Relaxed surfaces of TaNi2Cu (C2/m)

Miller indices refer to the conventional cell with roughly a = 4.4 Å, b = 7.8 Å, c = 17.6 Å, beta = 97.3°. A slab's termination, or an adsorbate's site, needn't be the most stable one. Unless it was free, the lattice is the bulk crystal's, which may come from another functional.

A (001) slab (6 Cu, 12 Ni and 6 Ta atoms), relaxed in RPBE:
24
Lattice="4.5209 0 0 2.2604 3.9647 0 0 0 30.5579" pbc="T T F"
Cu 4.107 0 7.506
Cu 1.862 1.34 7.47
Cu 4.123 2.625 7.47
Ta 1.147 0 9.632
Ni 3.414 1.319 9.688
Ni 5.675 2.646 9.688
Ta 3.316 0 11.887
Ni 1.015 1.309 11.877
Ni 3.276 2.656 11.877
Ta 1.104 0 14.15
Ni 3.39 1.319 14.15
Ni 5.651 2.645 14.15
Ta 3.317 0 16.408
Ni 1.03 1.319 16.408
Ni 3.291 2.645 16.408
Ta 1.104 0 18.67
Ni 3.406 1.309 18.681
Ni 5.666 2.656 18.681
Ta 3.273 0 20.926
Ni 1.007 1.319 20.87
Ni 3.267 2.646 20.87
Cu 0.313 0 23.052
Cu 2.558 1.34 23.088
Cu 4.819 2.625 23.088

A (001) slab with H added as an adsorbate (18 Cu, 1 H, 36 Ni and 18 Ta atoms), relaxed in RPBE with the first 54 atoms held:
73
Lattice="6.7813 3.9647 0 -6.7813 3.9647 0 0 0 30.5579" pbc="T T F"
Cu 1.862 1.34 6.22
Cu -0.398 2.625 6.22
Cu 4.123 2.625 6.22
Cu -0.398 5.304 6.22
Cu 4.123 5.304 6.22
Cu 1.862 6.59 6.22
Cu -2.674 3.965 6.256
Cu 1.847 3.965 6.256
Cu 6.368 3.965 6.256
Ni -1.107 1.319 8.438
Ni -3.367 2.646 8.438
Ni 1.154 2.646 8.438
Ta -5.634 3.965 8.382
Ta -1.113 3.965 8.382
Ta 3.408 3.965 8.382
Ni -3.367 5.284 8.438
Ni 1.154 5.284 8.438
Ni -1.107 6.61 8.438
Ni 1.015 1.309 10.627
Ni -1.245 2.656 10.627
Ni 3.276 2.656 10.627
Ta -3.465 3.965 10.637
Ta 1.056 3.965 10.637
Ta 5.577 3.965 10.637
Ni -1.245 5.273 10.627
Ni 3.276 5.273 10.627
Ni 1.015 6.621 10.627
Ni -1.13 1.319 12.9
Ni -3.391 2.645 12.9
Ni 1.13 2.645 12.9
Ta -5.678 3.965 12.9
Ta -1.157 3.965 12.9
Ta 3.364 3.965 12.9
Ni -3.391 5.284 12.9
Ni 1.13 5.284 12.9
Ni -1.13 6.61 12.9
Ni 1.03 1.319 15.158
Ni -1.23 2.645 15.158
Ni 3.291 2.645 15.158
Ta -3.464 3.965 15.158
Ta 1.057 3.965 15.158
Ta 5.577 3.965 15.158
Ni -1.23 5.284 15.158
Ni 3.291 5.284 15.158
Ni 1.03 6.61 15.158
Ni -1.115 1.309 17.431
Ni -3.376 2.656 17.431
Ni 1.145 2.656 17.431
Ta -5.677 3.965 17.42
Ta -1.156 3.965 17.42
Ta 3.365 3.965 17.42
Ni -3.376 5.273 17.431
Ni 1.145 5.273 17.431
Ni -1.115 6.621 17.431
Ni 1.029 1.318 19.641
Ni -1.244 2.647 19.637
Ni 3.284 2.641 19.632
Ta -3.496 3.965 19.624
Ni -1.244 5.283 19.637
Ni 3.284 5.288 19.632
Ni 1.029 6.612 19.641
Ta 1.025 3.965 19.694
Ta 5.546 3.965 19.676
Cu -1.945 1.315 21.843
Cu -4.222 2.609 21.828
Cu -6.486 3.965 21.814
Cu -1.926 3.965 21.801
Cu 2.579 3.965 21.819
Cu -4.222 5.32 21.828
Cu -1.945 6.615 21.843
Cu 0.302 2.627 21.852
Cu 0.302 5.302 21.852
H -3.466 3.965 22.669

A (001) slab with H added as an adsorbate (18 Cu, 1 H, 36 Ni and 18 Ta atoms), relaxed in RPBE with the first 54 atoms held:
73
Lattice="6.7813 3.9647 0 -6.7813 3.9647 0 0 0 30.5579" pbc="T T F"
Cu 1.862 1.34 6.22
Cu -0.398 2.625 6.22
Cu 4.123 2.625 6.22
Cu -0.398 5.304 6.22
Cu 4.123 5.304 6.22
Cu 1.862 6.59 6.22
Cu -2.674 3.965 6.256
Cu 1.847 3.965 6.256
Cu 6.368 3.965 6.256
Ni -1.107 1.319 8.438
Ni -3.367 2.646 8.438
Ni 1.154 2.646 8.438
Ta -5.634 3.965 8.382
Ta -1.113 3.965 8.382
Ta 3.408 3.965 8.382
Ni -3.367 5.284 8.438
Ni 1.154 5.284 8.438
Ni -1.107 6.61 8.438
Ni 1.015 1.309 10.627
Ni -1.245 2.656 10.627
Ni 3.276 2.656 10.627
Ta -3.465 3.965 10.637
Ta 1.056 3.965 10.637
Ta 5.577 3.965 10.637
Ni -1.245 5.273 10.627
Ni 3.276 5.273 10.627
Ni 1.015 6.621 10.627
Ni -1.13 1.319 12.9
Ni -3.391 2.645 12.9
Ni 1.13 2.645 12.9
Ta -5.678 3.965 12.9
Ta -1.157 3.965 12.9
Ta 3.364 3.965 12.9
Ni -3.391 5.284 12.9
Ni 1.13 5.284 12.9
Ni -1.13 6.61 12.9
Ni 1.03 1.319 15.158
Ni -1.23 2.645 15.158
Ni 3.291 2.645 15.158
Ta -3.464 3.965 15.158
Ta 1.057 3.965 15.158
Ta 5.577 3.965 15.158
Ni -1.23 5.284 15.158
Ni 3.291 5.284 15.158
Ni 1.03 6.61 15.158
Ni -1.115 1.309 17.431
Ni -3.376 2.656 17.431
Ni 1.145 2.656 17.431
Ta -5.677 3.965 17.42
Ta -1.156 3.965 17.42
Ta 3.365 3.965 17.42
Ni -3.376 5.273 17.431
Ni 1.145 5.273 17.431
Ni -1.115 6.621 17.431
Ni 0.993 1.319 19.607
Ni -1.264 2.643 19.619
Ta -3.523 3.965 19.648
Ni -1.264 5.287 19.619
Ni 0.993 6.611 19.607
Ni 3.258 2.629 19.662
Ta 1.012 3.965 19.678
Ta 5.525 3.965 19.686
Ni 3.258 5.3 19.662
Cu -1.902 3.965 21.749
Cu 0.295 2.63 21.837
Cu -6.461 3.965 21.841
Cu 2.567 3.965 21.813
Cu 0.295 5.3 21.837
Cu -1.965 1.334 21.852
Cu -4.24 2.631 21.869
Cu -4.24 5.299 21.868
Cu -1.964 6.597 21.853
H -4.918 3.966 22.795

A (001) slab with H added as an adsorbate (18 Cu, 1 H, 36 Ni and 18 Ta atoms), relaxed in RPBE with the first 54 atoms held:
73
Lattice="6.7813 3.9647 0 -6.7813 3.9647 0 0 0 30.5579" pbc="T T F"
Cu 1.862 1.34 6.22
Cu -0.398 2.625 6.22
Cu 4.123 2.625 6.22
Cu -0.398 5.304 6.22
Cu 4.123 5.304 6.22
Cu 1.862 6.59 6.22
Cu -2.674 3.965 6.256
Cu 1.847 3.965 6.256
Cu 6.368 3.965 6.256
Ni -1.107 1.319 8.438
Ni -3.367 2.646 8.438
Ni 1.154 2.646 8.438
Ta -5.634 3.965 8.382
Ta -1.113 3.965 8.382
Ta 3.408 3.965 8.382
Ni -3.367 5.284 8.438
Ni 1.154 5.284 8.438
Ni -1.107 6.61 8.438
Ni 1.015 1.309 10.627
Ni -1.245 2.656 10.627
Ni 3.276 2.656 10.627
Ta -3.465 3.965 10.637
Ta 1.056 3.965 10.637
Ta 5.577 3.965 10.637
Ni -1.245 5.273 10.627
Ni 3.276 5.273 10.627
Ni 1.015 6.621 10.627
Ni -1.13 1.319 12.9
Ni -3.391 2.645 12.9
Ni 1.13 2.645 12.9
Ta -5.678 3.965 12.9
Ta -1.157 3.965 12.9
Ta 3.364 3.965 12.9
Ni -3.391 5.284 12.9
Ni 1.13 5.284 12.9
Ni -1.13 6.61 12.9
Ni 1.03 1.319 15.158
Ni -1.23 2.645 15.158
Ni 3.291 2.645 15.158
Ta -3.464 3.965 15.158
Ta 1.057 3.965 15.158
Ta 5.577 3.965 15.158
Ni -1.23 5.284 15.158
Ni 3.291 5.284 15.158
Ni 1.03 6.61 15.158
Ni -1.115 1.309 17.431
Ni -3.376 2.656 17.431
Ni 1.145 2.656 17.431
Ta -5.677 3.965 17.42
Ta -1.156 3.965 17.42
Ta 3.365 3.965 17.42
Ni -3.376 5.273 17.431
Ni 1.145 5.273 17.431
Ni -1.115 6.621 17.431
Ni 1.012 1.314 19.583
Ni -1.23 2.642 19.644
Ni 3.264 2.633 19.646
Ni -1.249 5.283 19.611
Ni 3.274 5.285 19.619
Ni 1.002 6.622 19.649
Ta -3.5 3.966 19.674
Ta 1.013 3.964 19.68
Ta 5.536 3.96 19.672
Cu -1.966 1.339 21.83
Cu -4.21 2.605 21.832
Cu -1.926 3.957 21.795
Cu 2.593 3.972 21.796
Cu 0.306 5.301 21.846
Cu -1.957 6.573 21.828
Cu 0.337 2.603 21.901
Cu -6.453 3.984 21.857
Cu -4.23 5.282 21.902
H 1.062 1.268 22.857

A (001) slab with H added as an adsorbate (18 Cu, 1 H, 36 Ni and 18 Ta atoms), relaxed in RPBE with the first 54 atoms held:
73
Lattice="6.7813 3.9647 0 -6.7813 3.9647 0 0 0 30.5579" pbc="T T F"
Cu 1.862 1.34 6.22
Cu -0.398 2.625 6.22
Cu 4.123 2.625 6.22
Cu -0.398 5.304 6.22
Cu 4.123 5.304 6.22
Cu 1.862 6.59 6.22
Cu -2.674 3.965 6.256
Cu 1.847 3.965 6.256
Cu 6.368 3.965 6.256
Ni -1.107 1.319 8.438
Ni -3.367 2.646 8.438
Ni 1.154 2.646 8.438
Ta -5.634 3.965 8.382
Ta -1.113 3.965 8.382
Ta 3.408 3.965 8.382
Ni -3.367 5.284 8.438
Ni 1.154 5.284 8.438
Ni -1.107 6.61 8.438
Ni 1.015 1.309 10.627
Ni -1.245 2.656 10.627
Ni 3.276 2.656 10.627
Ta -3.465 3.965 10.637
Ta 1.056 3.965 10.637
Ta 5.577 3.965 10.637
Ni -1.245 5.273 10.627
Ni 3.276 5.273 10.627
Ni 1.015 6.621 10.627
Ni -1.13 1.319 12.9
Ni -3.391 2.645 12.9
Ni 1.13 2.645 12.9
Ta -5.678 3.965 12.9
Ta -1.157 3.965 12.9
Ta 3.364 3.965 12.9
Ni -3.391 5.284 12.9
Ni 1.13 5.284 12.9
Ni -1.13 6.61 12.9
Ni 1.03 1.319 15.158
Ni -1.23 2.645 15.158
Ni 3.291 2.645 15.158
Ta -3.464 3.965 15.158
Ta 1.057 3.965 15.158
Ta 5.577 3.965 15.158
Ni -1.23 5.284 15.158
Ni 3.291 5.284 15.158
Ni 1.03 6.61 15.158
Ni -1.115 1.309 17.431
Ni -3.376 2.656 17.431
Ni 1.145 2.656 17.431
Ta -5.677 3.965 17.42
Ta -1.156 3.965 17.42
Ta 3.365 3.965 17.42
Ni -3.376 5.273 17.431
Ni 1.145 5.273 17.431
Ni -1.115 6.621 17.431
Ni 1.026 1.311 19.634
Ni -1.22 2.642 19.624
Ni 3.292 2.643 19.64
Ta 5.559 3.965 19.638
Ni -1.22 5.287 19.624
Ni 3.292 5.286 19.64
Ni 1.026 6.618 19.634
Ta -3.486 3.965 19.678
Ta 1.035 3.965 19.686
Cu -1.916 1.357 21.81
Cu -6.353 3.965 21.814
Cu -1.883 3.965 21.794
Cu 2.617 3.965 21.814
Cu -1.916 6.572 21.81
Cu -4.164 2.625 21.867
Cu 0.36 2.624 21.851
Cu -4.164 5.304 21.867
Cu 0.36 5.305 21.851
H -6.442 3.965 23.341

A (001) slab with OH added as an adsorbate (18 Cu, 1 H, 36 Ni, 1 O and 18 Ta atoms), relaxed in RPBE with the first 54 atoms held:
74
Lattice="6.7813 3.9647 0 -6.7813 3.9647 0 0 0 30.5579" pbc="T T F"
Cu 1.862 1.34 6.22
Cu -0.398 2.625 6.22
Cu 4.123 2.625 6.22
Cu -0.398 5.304 6.22
Cu 4.123 5.304 6.22
Cu 1.862 6.59 6.22
Cu -2.674 3.965 6.256
Cu 1.847 3.965 6.256
Cu 6.368 3.965 6.256
Ni -1.107 1.319 8.438
Ni -3.367 2.646 8.438
Ni 1.154 2.646 8.438
Ta -5.634 3.965 8.382
Ta -1.113 3.965 8.382
Ta 3.408 3.965 8.382
Ni -3.367 5.284 8.438
Ni 1.154 5.284 8.438
Ni -1.107 6.61 8.438
Ni 1.015 1.309 10.627
Ni -1.245 2.656 10.627
Ni 3.276 2.656 10.627
Ta -3.465 3.965 10.637
Ta 1.056 3.965 10.637
Ta 5.577 3.965 10.637
Ni -1.245 5.273 10.627
Ni 3.276 5.273 10.627
Ni 1.015 6.621 10.627
Ni -1.13 1.319 12.9
Ni -3.391 2.645 12.9
Ni 1.13 2.645 12.9
Ta -5.678 3.965 12.9
Ta -1.157 3.965 12.9
Ta 3.364 3.965 12.9
Ni -3.391 5.284 12.9
Ni 1.13 5.284 12.9
Ni -1.13 6.61 12.9
Ni 1.03 1.319 15.158
Ni -1.23 2.645 15.158
Ni 3.291 2.645 15.158
Ta -3.464 3.965 15.158
Ta 1.057 3.965 15.158
Ta 5.577 3.965 15.158
Ni -1.23 5.284 15.158
Ni 3.291 5.284 15.158
Ni 1.03 6.61 15.158
Ni -1.115 1.309 17.431
Ni -3.376 2.656 17.431
Ni 1.145 2.656 17.431
Ta -5.677 3.965 17.42
Ta -1.156 3.965 17.42
Ta 3.365 3.965 17.42
Ni -3.376 5.273 17.431
Ni 1.145 5.273 17.431
Ni -1.115 6.621 17.431
Ni 1.015 1.308 19.641
Ni -1.249 2.638 19.602
Ta -3.517 3.965 19.636
Ni -1.249 5.291 19.602
Ni 1.015 6.621 19.641
Ni 3.263 2.629 19.66
Ta 1.018 3.965 19.67
Ta 5.543 3.965 19.677
Ni 3.263 5.3 19.66
Cu -1.875 3.965 21.719
Cu -1.975 1.343 21.84
Cu 0.292 2.64 21.82
Cu 2.566 3.965 21.806
Cu 0.292 5.29 21.82
Cu -1.975 6.587 21.84
Cu -4.194 2.573 21.864
Cu -6.6 3.965 21.883
Cu -4.194 5.357 21.864
O -4.967 3.965 23.184
H -4.911 3.965 24.152

A (001) slab with OH added as an adsorbate (18 Cu, 1 H, 36 Ni, 1 O and 18 Ta atoms), relaxed in RPBE with the first 54 atoms held:
74
Lattice="6.7813 3.9647 0 -6.7813 3.9647 0 0 0 30.5579" pbc="T T F"
Cu 1.862 1.34 6.22
Cu -0.398 2.625 6.22
Cu 4.123 2.625 6.22
Cu -0.398 5.304 6.22
Cu 4.123 5.304 6.22
Cu 1.862 6.59 6.22
Cu -2.674 3.965 6.256
Cu 1.847 3.965 6.256
Cu 6.368 3.965 6.256
Ni -1.107 1.319 8.438
Ni -3.367 2.646 8.438
Ni 1.154 2.646 8.438
Ta -5.634 3.965 8.382
Ta -1.113 3.965 8.382
Ta 3.408 3.965 8.382
Ni -3.367 5.284 8.438
Ni 1.154 5.284 8.438
Ni -1.107 6.61 8.438
Ni 1.015 1.309 10.627
Ni -1.245 2.656 10.627
Ni 3.276 2.656 10.627
Ta -3.465 3.965 10.637
Ta 1.056 3.965 10.637
Ta 5.577 3.965 10.637
Ni -1.245 5.273 10.627
Ni 3.276 5.273 10.627
Ni 1.015 6.621 10.627
Ni -1.13 1.319 12.9
Ni -3.391 2.645 12.9
Ni 1.13 2.645 12.9
Ta -5.678 3.965 12.9
Ta -1.157 3.965 12.9
Ta 3.364 3.965 12.9
Ni -3.391 5.284 12.9
Ni 1.13 5.284 12.9
Ni -1.13 6.61 12.9
Ni 1.03 1.319 15.158
Ni -1.23 2.645 15.158
Ni 3.291 2.645 15.158
Ta -3.464 3.965 15.158
Ta 1.057 3.965 15.158
Ta 5.577 3.965 15.158
Ni -1.23 5.284 15.158
Ni 3.291 5.284 15.158
Ni 1.03 6.61 15.158
Ni -1.115 1.309 17.431
Ni -3.376 2.656 17.431
Ni 1.145 2.656 17.431
Ta -5.677 3.965 17.42
Ta -1.156 3.965 17.42
Ta 3.365 3.965 17.42
Ni -3.376 5.273 17.431
Ni 1.145 5.273 17.431
Ni -1.115 6.621 17.431
Ni 1.024 1.312 19.643
Ni -1.209 2.637 19.628
Ni 3.268 2.627 19.634
Ni -1.23 5.283 19.599
Ni 3.289 5.28 19.596
Ta -3.49 3.971 19.665
Ta 1.021 3.957 19.682
Ta 5.555 3.96 19.665
Ni 1.022 6.623 19.654
Cu -1.962 1.354 21.807
Cu -4.199 2.572 21.802
Cu -1.904 3.944 21.783
Cu 2.64 3.97 21.77
Cu 0.32 5.293 21.849
Cu -1.947 6.558 21.819
Cu 0.35 2.696 21.919
Cu -6.521 3.91 21.874
Cu -4.135 5.243 21.909
O 1.076 1.256 23.258
H 1.086 1.199 24.227

A (001) slab with OH added as an adsorbate (18 Cu, 1 H, 36 Ni, 1 O and 18 Ta atoms), relaxed in RPBE with the first 54 atoms held:
74
Lattice="6.7813 3.9647 0 -6.7813 3.9647 0 0 0 30.5579" pbc="T T F"
Cu 1.862 1.34 6.22
Cu -0.398 2.625 6.22
Cu 4.123 2.625 6.22
Cu -0.398 5.304 6.22
Cu 4.123 5.304 6.22
Cu 1.862 6.59 6.22
Cu -2.674 3.965 6.256
Cu 1.847 3.965 6.256
Cu 6.368 3.965 6.256
Ni -1.107 1.319 8.438
Ni -3.367 2.646 8.438
Ni 1.154 2.646 8.438
Ta -5.634 3.965 8.382
Ta -1.113 3.965 8.382
Ta 3.408 3.965 8.382
Ni -3.367 5.284 8.438
Ni 1.154 5.284 8.438
Ni -1.107 6.61 8.438
Ni 1.015 1.309 10.627
Ni -1.245 2.656 10.627
Ni 3.276 2.656 10.627
Ta -3.465 3.965 10.637
Ta 1.056 3.965 10.637
Ta 5.577 3.965 10.637
Ni -1.245 5.273 10.627
Ni 3.276 5.273 10.627
Ni 1.015 6.621 10.627
Ni -1.13 1.319 12.9
Ni -3.391 2.645 12.9
Ni 1.13 2.645 12.9
Ta -5.678 3.965 12.9
Ta -1.157 3.965 12.9
Ta 3.364 3.965 12.9
Ni -3.391 5.284 12.9
Ni 1.13 5.284 12.9
Ni -1.13 6.61 12.9
Ni 1.03 1.319 15.158
Ni -1.23 2.645 15.158
Ni 3.291 2.645 15.158
Ta -3.464 3.965 15.158
Ta 1.057 3.965 15.158
Ta 5.577 3.965 15.158
Ni -1.23 5.284 15.158
Ni 3.291 5.284 15.158
Ni 1.03 6.61 15.158
Ni -1.115 1.309 17.431
Ni -3.376 2.656 17.431
Ni 1.145 2.656 17.431
Ta -5.677 3.965 17.42
Ta -1.156 3.965 17.42
Ta 3.365 3.965 17.42
Ni -3.376 5.273 17.431
Ni 1.145 5.273 17.431
Ni -1.115 6.621 17.431
Ni 1.008 1.319 19.636
Ni -1.251 2.635 19.64
Ni 3.292 2.649 19.643
Ta 5.54 3.965 19.615
Ni -1.251 5.294 19.64
Ni 3.292 5.281 19.643
Ni 1.008 6.611 19.636
Ta -3.505 3.965 19.691
Ta 1.025 3.965 19.653
Cu -1.989 1.415 21.85
Cu -4.222 2.621 21.845
Cu 0.316 2.661 21.815
Cu -6.379 3.965 21.805
Cu -1.947 3.965 21.816
Cu 2.544 3.965 21.785
Cu -4.222 5.309 21.845
Cu 0.316 5.269 21.815
Cu -1.989 6.514 21.85
O 5.574 3.965 23.163
H 5.597 3.965 24.134
